Relaxed structures from a DFT study of these cases:
- tetrakis(dimethylamido)hafnium adsorbed on a full inhibitor layer of CF3COOH (bound by CF3COOH → C2O2F3* + ½ H2; 6.3 per nm²) on bare Ru(0001)
- the reaction Hf(NMe2)4 → C8H23HfN4* + H* (by C-H scission; Hf(NMe2)4 = tetrakis(dimethylamido)hafnium) at a full inhibitor layer of CF3COOH (bound by CF3COOH → C2O2F3* + ½ H2; 6.3 per nm²) on bare Ru(0001)
- the reaction [C2F3O2]* + Hf(NMe2)4 → NMe2* + [C2F3O2]Hf(NMe2)3* (Hf(NMe2)4 = tetrakis(dimethylamido)hafnium) at a full inhibitor layer of CF3COOH (bound by CF3COOH → C2O2F3* + ½ H2; 6.3 per nm²) on bare Ru(0001)
- the reaction Hf(NMe2)4 → Hf(NMe2)3* + NMe2* (Hf(NMe2)4 = tetrakis(dimethylamido)hafnium) at a full inhibitor layer of CF3COOH (bound by CF3COOH → C2O2F3* + ½ H2; 6.3 per nm²) on bare Ru(0001)
- tetrakis(dimethylamido)hafnium adsorbed on a full inhibitor layer of CF3COOH (bound by CF3COOH → C2O2F3* + ½ H2; 6.3 per nm²), less one molecule per cell, on bare Ru(0001)
- the reaction Hf(NMe2)4 → C8H23HfN4* + H* (by C-H scission; Hf(NMe2)4 = tetrakis(dimethylamido)hafnium) at a full inhibitor layer of CF3COOH (bound by CF3COOH → C2O2F3* + ½ H2; 6.3 per nm²), less one molecule per cell, on bare Ru(0001)
- the reaction [C2F3O2]* + Hf(NMe2)4 → NMe2* + [C2F3O2]Hf(NMe2)3* (Hf(NMe2)4 = tetrakis(dimethylamido)hafnium) at a full inhibitor layer of CF3COOH (bound by CF3COOH → C2O2F3* + ½ H2; 6.3 per nm²), less one molecule per cell, on bare Ru(0001)
- the reaction Hf(NMe2)4 → Hf(NMe2)3* + NMe2* (Hf(NMe2)4 = tetrakis(dimethylamido)hafnium) at a full inhibitor layer of CF3COOH (bound by CF3COOH → C2O2F3* + ½ H2; 6.3 per nm²), less one molecule per cell, on bare Ru(0001)

They can include metastable forms and reference structures, such as a clean host or a free molecule. Learned potentials proposed many of the starting structures, and made any amorphous part.

A slab (C26F27H24HfN4O18Ru100), relaxed in r2SCAN+rVV10 with the first 50 atoms held:
200
Lattice="13.485 0 0 -6.7425 11.6784 0 0 0 32.5" pbc="T T F"
Ru 0 1.557 6
Ru 2.697 1.557 6
Ru 5.394 1.557 6
Ru 8.091 1.557 6
Ru 10.788 1.557 6
Ru -1.349 3.893 6
Ru 1.348 3.893 6
Ru 4.045 3.893 6
Ru 6.742 3.893 6
Ru 9.439 3.893 6
Ru -2.697 6.229 6
Ru 0 6.229 6
Ru 2.697 6.229 6
Ru 5.394 6.229 6
Ru 8.091 6.229 6
Ru -4.046 8.564 6
Ru -1.349 8.564 6
Ru 1.348 8.564 6
Ru 4.045 8.564 6
Ru 6.742 8.564 6
Ru -5.394 10.9 6
Ru -2.697 10.9 6
Ru 0 10.9 6
Ru 2.697 10.9 6
Ru 5.394 10.9 6
Ru 1.348 0.779 8.126
Ru 4.045 0.779 8.126
Ru 6.742 0.779 8.126
Ru 9.439 0.779 8.126
Ru 12.136 0.779 8.126
Ru 0 3.114 8.126
Ru 2.697 3.114 8.126
Ru 5.394 3.114 8.126
Ru 8.091 3.114 8.126
Ru 10.788 3.114 8.126
Ru -1.349 5.45 8.126
Ru 1.348 5.45 8.126
Ru 4.045 5.45 8.126
Ru 6.742 5.45 8.126
Ru 9.439 5.45 8.126
Ru -2.697 7.786 8.126
Ru 0 7.786 8.126
Ru 2.697 7.786 8.126
Ru 5.394 7.786 8.126
Ru 8.091 7.786 8.126
Ru -4.046 10.121 8.126
Ru -1.349 10.121 8.126
Ru 1.348 10.121 8.126
Ru 4.045 10.121 8.126
Ru 6.742 10.121 8.126
Ru 5.394 6.221 10.248
Ru 4.044 8.563 10.239
Ru -2.698 10.9 10.247
Ru 0.007 1.559 10.251
Ru 2.693 1.553 10.262
Ru 5.399 1.551 10.257
Ru 8.083 1.56 10.253
Ru 10.784 1.558 10.26
Ru -1.344 3.893 10.259
Ru 1.349 3.887 10.264
Ru 4.043 3.892 10.252
Ru 6.748 3.89 10.258
Ru 9.436 3.898 10.252
Ru -2.697 6.242 10.263
Ru 0.002 6.228 10.259
Ru 2.696 6.226 10.256
Ru 8.086 6.226 10.262
Ru -4.05 8.562 10.268
Ru -1.349 8.557 10.258
Ru 1.352 8.567 10.261
Ru 6.745 8.565 10.256
Ru -5.398 10.902 10.261
Ru 0.007 10.906 10.259
Ru 2.696 10.9 10.251
Ru 5.393 10.893 10.257
Ru 1.324 0.763 12.313
Ru 4.056 0.775 12.296
Ru 6.76 0.791 12.329
Ru 9.469 0.778 12.285
Ru 12.099 0.797 12.281
Ru -0.01 3.109 12.327
Ru 2.733 3.086 12.307
Ru 5.407 3.127 12.257
Ru 8.116 3.091 12.326
Ru 10.795 3.081 12.265
Ru 1.335 5.427 12.295
Ru 9.458 5.445 12.285
Ru -1.373 5.46 12.297
Ru 4.052 5.456 12.298
Ru 6.738 5.454 12.313
Ru -2.699 7.825 12.324
Ru 0.007 7.803 12.303
Ru 2.719 7.775 12.294
Ru 5.385 7.818 12.253
Ru 8.058 7.773 12.311
Ru -4.032 10.116 12.291
Ru -1.343 10.141 12.253
Ru 1.353 10.112 12.315
Ru 4.056 10.12 12.292
Ru 6.719 10.127 12.315
H 10.775 0.005 13.395
O 1.135 0.606 14.412
O 4.076 0.929 14.379
O 2.998 2.908 14.409
O 0.175 3.266 14.429
O 1.247 5.251 14.359
O 9.647 5.321 14.353
O -1.588 5.396 14.394
O 6.815 5.612 14.412
O 4.029 5.65 14.383
O 2.868 7.591 14.375
O 7.875 7.603 14.423
O 0.067 7.992 14.393
O 1.227 9.933 14.416
O -3.92 10.018 14.364
O 6.698 10.357 14.425
O 6.953 0.95 14.452
O 8.167 2.857 14.466
O -2.757 8.091 14.457
C 3.632 1.959 14.93
C 0.752 4.251 14.934
C -2.716 5.213 14.898
C 3.503 6.649 14.91
C 0.63 8.963 14.942
C 7.604 1.872 14.991
C 7.385 6.579 14.96
C -3.333 9.081 14.956
C -6.234 11.346 14.955
H 10.837 0.676 15.906
H 4.264 10.58 15.895
H 2.663 11.314 15.942
C 10.749 4.68 16.34
C 3.691 11.421 16.288
C 4.012 2.15 16.415
F -1.95 3.588 16.418
C 3.797 6.907 16.389
F 4.528 8.055 16.4
C 7.713 1.775 16.535
F 4.612 3.341 16.543
C 0.931 4.307 16.466
C 7.53 6.52 16.499
C 0.478 9.056 16.47
C -3.351 9.257 16.491
C -6.406 11.491 16.483
F -0.49 0.848 16.742
F 9.524 4.307 16.683
F -0.479 9.955 16.74
F 4.867 1.206 16.818
F 2.218 4.549 16.756
F 8.818 6.674 16.835
F -2.896 10.47 16.82
F -4.611 9.186 16.94
F 7.343 0.591 16.991
F 9.029 1.932 16.956
F 0.22 5.313 16.985
F 7.104 5.362 16.996
F 4.512 5.961 16.97
F 0.143 7.908 17.034
F 6.535 10.398 17.032
F 1.482 0.065 17.1
F 0.572 3.182 17.075
F 2.705 7.127 17.119
F 6.855 7.505 17.102
F -2.624 8.34 17.122
F 1.606 9.504 17.059
F 2.967 2.117 17.238
F 7.04 2.729 17.155
F -2.298 5.581 17.219
H 4.275 9.449 17.76
N 3.714 11.43 17.76
C 4.027 10.334 18.329
H 8.351 4.015 18.99
H 9.574 5.272 19.02
H -0.084 11.232 19.239
Hf 9.768 1.411 19.275
H 4.042 10.296 19.414
H 12.574 0.949 19.457
N 10.293 3.339 19.497
C 9.247 4.354 19.516
H -1.621 4.744 19.457
H 1.585 10.755 19.538
H 5.97 1.9 19.67
N 7.909 1.119 19.935
C 0.772 11.392 19.905
H -1.151 3.125 19.971
C -1.948 3.867 20.027
C 12.331 0.496 20.427
C 6.811 1.956 20.374
H 5.962 11.139 20.392
H 7.122 2.996 20.457
H 8.965 4.613 20.548
N 10.905 0.542 20.69
H 0.502 11.036 20.907
H -2.056 4.17 21.079
H -0.578 1.03 21.193
H 6.445 1.631 21.356
C 3.819 11.589 21.944
H 4.117 10.529 21.961
H 2.744 11.646 22.115
H 11.068 0.399 22.787

A slab (C26F27H24HfN4O18Ru100), relaxed in r2SCAN+rVV10 with the first 50 atoms held:
200
Lattice="13.485 0 0 -6.7425 11.6784 0 0 0 32.5" pbc="T T F"
Ru 0 1.557 6
Ru 2.697 1.557 6
Ru 5.394 1.557 6
Ru 8.091 1.557 6
Ru 10.788 1.557 6
Ru -1.349 3.893 6
Ru 1.348 3.893 6
Ru 4.045 3.893 6
Ru 6.742 3.893 6
Ru 9.439 3.893 6
Ru -2.697 6.229 6
Ru 0 6.229 6
Ru 2.697 6.229 6
Ru 5.394 6.229 6
Ru 8.091 6.229 6
Ru -4.046 8.564 6
Ru -1.349 8.564 6
Ru 1.348 8.564 6
Ru 4.045 8.564 6
Ru 6.742 8.564 6
Ru -5.394 10.9 6
Ru -2.697 10.9 6
Ru 0 10.9 6
Ru 2.697 10.9 6
Ru 5.394 10.9 6
Ru 1.348 0.779 8.126
Ru 4.045 0.779 8.126
Ru 6.742 0.779 8.126
Ru 9.439 0.779 8.126
Ru 12.136 0.779 8.126
Ru 0 3.114 8.126
Ru 2.697 3.114 8.126
Ru 5.394 3.114 8.126
Ru 8.091 3.114 8.126
Ru 10.788 3.114 8.126
Ru -1.349 5.45 8.126
Ru 1.348 5.45 8.126
Ru 4.045 5.45 8.126
Ru 6.742 5.45 8.126
Ru 9.439 5.45 8.126
Ru -2.697 7.786 8.126
Ru 0 7.786 8.126
Ru 2.697 7.786 8.126
Ru 5.394 7.786 8.126
Ru 8.091 7.786 8.126
Ru -4.046 10.121 8.126
Ru -1.349 10.121 8.126
Ru 1.348 10.121 8.126
Ru 4.045 10.121 8.126
Ru 6.742 10.121 8.126
Ru 8.078 1.563 10.246
Ru 10.793 1.558 10.238
Ru 6.741 8.561 10.235
Ru -0.001 10.902 10.243
Ru 2.691 10.898 10.225
Ru 5.401 10.909 10.239
Ru 0 1.557 10.26
Ru 2.694 1.556 10.274
Ru 5.39 1.555 10.269
Ru -1.341 3.895 10.278
Ru 1.357 3.892 10.269
Ru 4.052 3.889 10.269
Ru 6.74 3.9 10.259
Ru 9.444 3.895 10.258
Ru -2.692 6.225 10.27
Ru -0.008 6.233 10.284
Ru 2.697 6.229 10.261
Ru 5.397 6.217 10.253
Ru 8.089 6.219 10.263
Ru -4.043 8.565 10.251
Ru -1.339 8.555 10.261
Ru 1.348 8.55 10.268
Ru 4.039 8.561 10.252
Ru -5.39 10.906 10.262
Ru -2.699 10.905 10.252
Ru 9.403 0.776 12.238
Ru 5.395 7.807 12.243
Ru -1.339 10.143 12.249
Ru 1.307 0.751 12.327
Ru 4.036 0.773 12.315
Ru 6.743 0.781 12.305
Ru 12.074 0.775 12.316
Ru 0.028 3.127 12.317
Ru 2.728 3.091 12.32
Ru 5.448 3.113 12.319
Ru 8.119 3.129 12.255
Ru 10.773 3.079 12.288
Ru -1.389 5.449 12.349
Ru 1.343 5.449 12.29
Ru 9.448 5.432 12.306
Ru 4.05 5.453 12.299
Ru 6.752 5.48 12.349
Ru -2.692 7.809 12.29
Ru 2.737 7.767 12.315
Ru 8.076 7.787 12.263
Ru -4.02 10.108 12.299
Ru 1.344 10.116 12.27
Ru 4.047 10.119 12.254
Ru 6.735 10.115 12.277
Ru 0.013 7.818 12.36
H 9.54 0.109 14.14
N 11.606 0.684 14.336
H 10.368 2.422 14.262
O 7.985 7.765 14.311
O 1.345 10.071 14.324
O 6.696 10.24 14.347
H 4.034 10.387 14.26
O 1.038 0.551 14.447
O 3.934 0.889 14.412
O 6.875 1.016 14.402
O 5.862 3.036 14.415
O 0.247 3.348 14.421
O 9.553 5.331 14.408
O 1.251 5.369 14.36
O 4.024 5.581 14.375
O 3.049 7.616 14.423
O -2.696 8.003 14.361
O -3.808 9.969 14.394
O 2.88 2.883 14.453
O -1.687 5.32 14.532
O 6.796 5.863 14.519
O 0.188 8.156 14.561
C 3.802 11.447 14.56
C 11.209 1.939 14.887
C 6.516 2.097 14.925
C 0.737 4.378 14.918
C 3.592 6.606 14.939
C -3.13 9.046 14.899
C -6.418 11.304 14.898
C 3.389 1.866 14.967
H -1.449 2.625 14.975
C -2.839 5.249 15.013
C 7.411 6.853 14.956
C 0.83 9.135 14.986
H 3.536 11.336 15.623
H 10.719 1.81 15.858
F -1.642 10.257 16.167
C -2.598 9.316 16.311
F 8.362 2.11 16.386
C 7.022 2.291 16.373
C 0.769 4.527 16.439
C 6.742 11.338 16.399
C 3.393 1.814 16.515
C 10.503 4.929 16.535
C 3.829 6.682 16.462
C 7.562 7.127 16.473
C 1.13 9.351 16.497
F 4.62 7.735 16.721
F 2.465 9.35 16.682
F 5.685 10.616 16.729
F -0.289 0.964 16.829
F 6.761 3.5 16.845
F 11.166 3.797 16.84
F 0.188 5.638 16.838
F 8.873 7.223 16.772
F 7.037 8.32 16.784
F 2.002 4.473 16.914
F 9.232 4.715 16.864
F 4.421 5.588 16.929
F -2.041 8.254 16.868
F 0.716 10.557 16.902
F 3.897 0.694 16.988
F 2.094 1.877 17
F 4.045 2.842 17.043
F 0.088 3.475 17.055
F 2.692 6.861 17.144
F -3.522 9.788 17.147
F -5.708 10.944 17.124
F 6.495 1.386 17.206
F 7.016 6.205 17.249
F -2.48 5.874 17.326
F 0.588 8.429 17.284
H 10.126 1.629 18.293
H 11.367 0.372 18.417
Hf 0.28 2.065 18.927
C 10.879 1.185 18.956
H -0.11 5.008 19.156
H -4.172 10.867 19.218
H 2.921 0.912 19.362
N 11.834 2.189 19.407
H 1.565 5.528 19.391
H 10.418 3.75 19.523
H 7.037 10.045 19.719
C 2.342 0.091 19.794
N 0.917 0.383 19.784
H 10.349 0.742 19.809
C 0.759 4.913 19.81
N 1.172 3.524 19.965
C 11.156 3.235 20.152
C 6.893 10.952 20.322
H 5.83 11.19 20.342
H -1.619 3.97 20.528
H 3.157 3.957 20.544
H 0.48 5.341 20.782
H -4.04 11.621 20.821
C 2.27 3.423 20.91
H 10.622 2.811 21.012
H 2.539 2.383 21.085
H 7.209 10.724 21.348
H 1.992 3.866 21.875

A slab (C26F27H24HfN4O18Ru100), relaxed in r2SCAN+rVV10 with the first 50 atoms held:
200
Lattice="13.485 0 0 -6.7425 11.6784 0 0 0 32.5" pbc="T T F"
Ru 0 1.557 6
Ru 2.697 1.557 6
Ru 5.394 1.557 6
Ru 8.091 1.557 6
Ru 10.788 1.557 6
Ru -1.349 3.893 6
Ru 1.348 3.893 6
Ru 4.045 3.893 6
Ru 6.742 3.893 6
Ru 9.439 3.893 6
Ru -2.697 6.229 6
Ru 0 6.229 6
Ru 2.697 6.229 6
Ru 5.394 6.229 6
Ru 8.091 6.229 6
Ru -4.046 8.564 6
Ru -1.349 8.564 6
Ru 1.348 8.564 6
Ru 4.045 8.564 6
Ru 6.742 8.564 6
Ru -5.394 10.9 6
Ru -2.697 10.9 6
Ru 0 10.9 6
Ru 2.697 10.9 6
Ru 5.394 10.9 6
Ru 1.348 0.779 8.126
Ru 4.045 0.779 8.126
Ru 6.742 0.779 8.126
Ru 9.439 0.779 8.126
Ru 12.136 0.779 8.126
Ru 0 3.114 8.126
Ru 2.697 3.114 8.126
Ru 5.394 3.114 8.126
Ru 8.091 3.114 8.126
Ru 10.788 3.114 8.126
Ru -1.349 5.45 8.126
Ru 1.348 5.45 8.126
Ru 4.045 5.45 8.126
Ru 6.742 5.45 8.126
Ru 9.439 5.45 8.126
Ru -2.697 7.786 8.126
Ru 0 7.786 8.126
Ru 2.697 7.786 8.126
Ru 5.394 7.786 8.126
Ru 8.091 7.786 8.126
Ru -4.046 10.121 8.126
Ru -1.349 10.121 8.126
Ru 1.348 10.121 8.126
Ru 4.045 10.121 8.126
Ru 6.742 10.121 8.126
Ru 10.788 1.561 10.238
Ru 9.439 3.896 10.248
Ru 4.036 8.549 10.234
Ru 6.739 8.565 10.227
Ru -2.695 10.901 10.247
Ru 2.676 10.912 10.247
Ru 5.399 10.914 10.228
Ru 0.007 1.56 10.265
Ru 2.696 1.555 10.274
Ru 5.403 1.551 10.267
Ru 8.083 1.561 10.264
Ru -1.348 3.901 10.259
Ru 1.358 3.888 10.272
Ru 4.044 3.886 10.269
Ru 6.747 3.9 10.258
Ru -2.695 6.242 10.269
Ru -0.003 6.223 10.267
Ru 2.7 6.22 10.268
Ru 5.387 6.215 10.254
Ru 8.081 6.226 10.256
Ru -4.043 8.57 10.267
Ru -1.351 8.558 10.262
Ru 1.349 8.56 10.26
Ru -5.392 10.916 10.252
Ru 0.002 10.91 10.267
Ru 4.032 10.132 12.231
Ru 1.311 0.762 12.335
Ru 4.059 0.77 12.295
Ru 9.438 0.798 12.273
Ru 12.145 0.799 12.287
Ru 0.001 3.135 12.304
Ru 2.733 3.078 12.339
Ru 5.427 3.118 12.272
Ru 8.109 3.135 12.275
Ru 10.784 3.1 12.258
Ru 1.337 5.423 12.307
Ru -1.394 5.458 12.326
Ru 4.052 5.451 12.322
Ru 6.743 5.465 12.325
Ru 9.441 5.452 12.285
Ru 2.712 7.75 12.3
Ru -2.713 7.835 12.338
Ru 0.003 7.793 12.297
Ru 8.082 7.792 12.257
Ru 5.409 7.859 12.283
Ru -4.045 10.123 12.302
Ru -1.353 10.137 12.262
Ru 1.339 10.083 12.309
Ru 6.678 10.072 12.276
Ru 6.778 0.781 12.36
N 5.861 9.083 13.962
H 4.169 10.486 14.139
O 9.409 0.768 14.321
O 12.279 0.838 14.361
O 4.06 0.856 14.355
O 0.082 3.306 14.398
O 1.215 5.25 14.394
O 9.551 5.474 14.354
O 4.009 5.607 14.445
O 6.736 5.805 14.449
O 2.817 7.519 14.387
O 0.009 7.967 14.372
H 7.672 8.045 14.398
O 1.262 9.842 14.418
O -3.957 10.058 14.396
O 1.039 0.657 14.471
O 7.162 0.764 14.531
O 2.988 2.833 14.472
O -1.684 5.467 14.463
O -2.86 8.1 14.518
C 4.772 9.723 14.707
F 5.858 3.157 14.835
F 8.027 3.329 14.871
C 0.619 4.297 14.942
C 6.892 8.654 14.895
C 0.564 8.934 14.934
C -0.111 0.727 14.96
C 8.331 0.722 14.967
C 3.599 1.853 14.957
C -2.831 5.496 14.953
C 3.417 6.578 14.958
C -3.424 9.106 15.009
H 4.069 9.013 15.12
H 7.37 9.527 15.325
C 6.895 3.696 15.507
C 6.768 5.218 15.529
H 5.161 10.34 15.515
H 6.487 8.018 15.682
C 0.209 9.118 16.419
C -0.234 0.582 16.502
C 8.644 0.693 16.484
C 3.931 1.865 16.471
C 0.551 4.343 16.48
C -3.009 5.482 16.481
C 3.499 6.722 16.493
F -0.768 10.056 16.453
C -3.563 9.209 16.557
F 5.021 1.135 16.713
F 6.92 3.176 16.729
O 6.692 5.741 16.677
F 2.787 11.407 16.746
F 9.226 1.853 16.837
F 9.4 6.215 16.815
F 4.57 7.495 16.811
F 11.987 0.713 16.899
F 4.168 3.114 16.889
F -0.562 3.751 16.922
F 10.232 4.218 16.874
F 0.575 5.591 16.928
F -4.789 8.784 16.937
F 6.929 11.028 16.879
F 1.607 3.712 17.011
F 2.436 7.33 16.997
F -0.242 8.004 16.969
F -3.444 10.473 16.951
F 3.667 5.556 17.104
F -1.968 5.943 17.147
F 2.941 1.368 17.209
F 0.504 1.454 17.162
F -2.687 8.467 17.213
F 1.217 9.564 17.158
F 7.57 0.526 17.25
H 6.413 8.692 17.91
Hf 6.708 5.523 18.763
C 6.358 8.699 18.996
H 6.075 2.462 19.102
H 8.127 2.799 19.182
H 9.823 3.269 19.188
H 5.41 9.173 19.284
H 4.335 2.469 19.354
H 7.176 9.333 19.365
N 5.242 4.362 19.512
N 8.47 4.86 19.473
H -3.027 5.567 19.528
N 6.456 7.356 19.52
C 8.848 3.47 19.649
H 3.14 4.519 19.578
C 5.276 2.921 19.687
H 9.224 6.795 19.838
C 9.488 5.749 20.009
H 4.007 6.008 19.974
C 4.027 4.922 20.084
H 5.424 2.644 20.74
H 8.917 3.204 20.713
C 6.42 7.314 20.974
H 9.624 5.598 21.089
H 3.94 4.684 21.154
H 6.502 6.281 21.339
H 5.48 7.724 21.367
H 7.252 7.882 21.413
